Relaxed point defects in CaIr2O6 (P-31m)

Each is one defect in a periodic cell, named by the atoms that it adds and removes. Nearby atoms may have rearranged, and its site needn't be the most stable one. Unless it was free, the lattice is the bulk crystal's, which may come from another functional.

One O vacancy (Ca8Ir16O47, net moment 2 μB), relaxed in r2SCAN:
71
Lattice="5.1441 -8.9098 -0.018 -10.4967 -0.1204 0.009 -2.5638 4.4406 -9.8304" pbc="T T T"
Ca -10.496 -0.082 -9.813
Ca -5.259 -0.09 -9.816
O -0.776 -4.473 -8.451
O 1.614 -2.816 -8.485
O -6.199 -1.906 -8.458
O -6.202 1.587 -8.451
O -3.563 2.85 -8.48
O -3.602 -2.938 -8.385
O -0.978 -1.612 -8.44
O -8.559 -0.095 -8.42
O -3.316 -0.017 -8.445
O -11.409 1.72 -8.44
O -8.779 2.844 -8.359
Ir -5.238 -3.183 -7.354
Ir -0.032 -2.956 -7.403
Ir -7.874 -1.653 -7.419
Ir -2.665 -1.503 -7.388
Ir -7.844 1.404 -7.4
Ir -2.57 1.544 -7.432
Ir -5.231 2.943 -7.405
Ir -10.446 3.027 -7.354
O -7.039 -6.047 -6.46
O 0.648 -4.469 -6.376
O -6.963 -3.026 -6.42
O -1.695 -2.834 -6.354
O 0.941 -1.631 -6.364
O -7.149 -0.129 -6.407
O -1.875 0.047 -6.409
O -4.262 1.59 -6.404
O -4.274 -1.682 -6.341
O -9.455 1.59 -6.335
O -6.841 2.754 -6.33
O -4.568 -4.534 -6.16
Ca -10.482 -0.087 -4.962
Ca -5.261 -0.031 -4.953
Ca -2.613 -4.516 -4.919
Ca 2.529 -4.431 -4.929
O -6.314 -7.359 -3.559
O -1.063 -7.31 -3.528
O -3.643 -6.13 -3.492
O 1.59 -6.085 -3.525
O -6.047 -4.541 -3.496
O -0.757 -4.483 -3.501
O -8.879 -2.901 -3.522
O -3.637 -2.867 -3.54
O -6.224 -1.68 -3.503
O -0.966 -1.627 -3.512
O -8.598 -0.081 -3.494
O -3.345 -0.036 -3.526
Ir -2.705 -7.468 -2.47
Ir 2.543 -7.414 -2.504
Ir -5.353 -6.025 -2.48
Ir -0.092 -5.969 -2.468
Ir -5.279 -3.018 -2.476
Ir -0.024 -2.953 -2.468
Ir -7.918 -1.565 -2.46
Ir -2.672 -1.524 -2.49
O 0.856 -7.312 -1.46
O -1.924 0.008 -1.458
O -4.411 -7.363 -1.446
O -1.729 -6.135 -1.402
O 3.494 -6.073 -1.431
O -4.602 -4.503 -1.438
O 0.665 -4.437 -1.439
O -6.97 -2.894 -1.427
O -1.733 -2.856 -1.45
O -9.562 -1.722 -1.397
O -4.308 -1.679 -1.427
O -7.184 -0.042 -1.404
Ca -0.102 0.031 -0.078
Ca -0.103 -8.949 -0.026
